Relaxed structures: Fm-3m ThP(100) on C2/m Ni3Sn4(001)

3 cells of ThP(100) on 2 of Ni3Sn4(001), with [011] along [010]; the film is strained by −2.3% and −2.4% in the plane and +0.6% along its normal. The learned potential PET-MAD placed the film on the substrate, for up to three pairs of terminations. DFT then relaxed up to 6 Å on each side of the interface, with the rest of the substrate held and the rest of the film rigid, and the same atoms of each slab alone.

The interface (18 Ni, 12 P, 24 Sn and 12 Th atoms), relaxed in r2SCAN+rVV10:
66
Lattice="4.0406 0 0 0 12.1352 0 0 0 38.4" pbc="T T F"
Sn 2.02 2.15 6.924
Sn 4.04 8.218 6.924
Ni 0 0.564 7.012
Ni 2.02 6.631 7.012
Sn 4.039 5.04 7.384
Sn 2.019 11.107 7.384
Ni 4.039 2.737 8.433
Ni 2.019 8.804 8.433
Sn 0 0.365 9.459
Sn 2.021 6.432 9.459
Sn 2.019 3.193 9.982
Sn 4.04 9.261 9.982
Ni 0 4.867 10.149
Ni 2.02 10.935 10.149
Ni 2.02 5.277 11.782
Ni 0 11.344 11.782
Sn 2.02 0.915 11.897
Sn 0 6.983 11.897
Sn 0 3.708 12.529
Sn 2.02 9.775 12.529
Ni 0 1.363 13.47
Ni 2.02 7.43 13.47
Sn 2.02 5.085 14.412
Sn 0 11.153 14.412
Sn 2.02 1.81 15.043
Sn 0 7.878 15.043
Ni 0 3.517 15.159
Ni 2.02 9.584 15.159
Ni 2.02 3.937 16.812
Ni 0 10.023 16.829
Sn 0 5.602 16.892
Sn 2.02 11.689 16.969
Sn 0 2.383 17.494
Sn 2.02 8.469 17.514
Ni 2.02 6.072 18.373
Ni 0 0.019 18.511
Sn 2.02 3.809 19.584
Sn 0 9.835 19.576
Sn 0 6.458 19.898
Sn 2.02 0.614 19.977
Ni 0 2.209 19.969
Ni 2.02 8.137 19.969
Th 4.04 4.163 22.445
Th 4.04 0.16 22.497
Th 0 8.268 22.525
P 2.02 6.208 22.762
P 2.02 10.29 22.808
P 2.02 2.183 22.859
P 4.039 4.216 25.543
P 4.039 0.172 25.552
Th 2.019 6.235 25.623
P 4.039 8.259 25.552
Th 2.019 2.197 25.667
Th 2.019 10.283 25.659
Th 4.04 0.175 28.563
P 2.019 2.196 28.574
Th 4.04 4.22 28.563
P 2.019 6.241 28.574
Th 4.04 8.265 28.563
P 2.019 10.287 28.574
Th 2.022 2.194 31.377
Th 2.022 6.239 31.377
Th 2.022 10.284 31.377
P 0.003 0.171 31.585
P 0.003 4.216 31.585
P 0.003 8.261 31.585

The strained slab of Fm-3m ThP(100) alone (12 P and 12 Th atoms), relaxed in r2SCAN+rVV10:
24
Lattice="4.0406 0 0 0 12.1352 0 0 0 22.4" pbc="T T F"
P 2.018 2.246 6.702
P 2.018 6.291 6.702
P 2.018 10.336 6.702
Th 4.038 0.224 6.946
Th 4.038 4.269 6.946
Th 4.038 8.314 6.946
P 4.037 0.225 9.739
P 4.037 4.27 9.739
P 4.037 8.315 9.739
Th 2.017 2.248 9.771
Th 2.017 6.293 9.771
Th 2.017 10.338 9.771
Th 4.036 0.226 12.656
P 2.015 2.248 12.667
Th 4.036 4.271 12.656
P 2.015 6.293 12.667
Th 4.036 8.316 12.656
P 2.015 10.338 12.667
Th 2.018 2.245 15.47
Th 2.018 6.29 15.47
Th 2.018 10.335 15.47
P 4.04 0.222 15.678
P 4.04 4.267 15.678
P 4.04 8.312 15.678
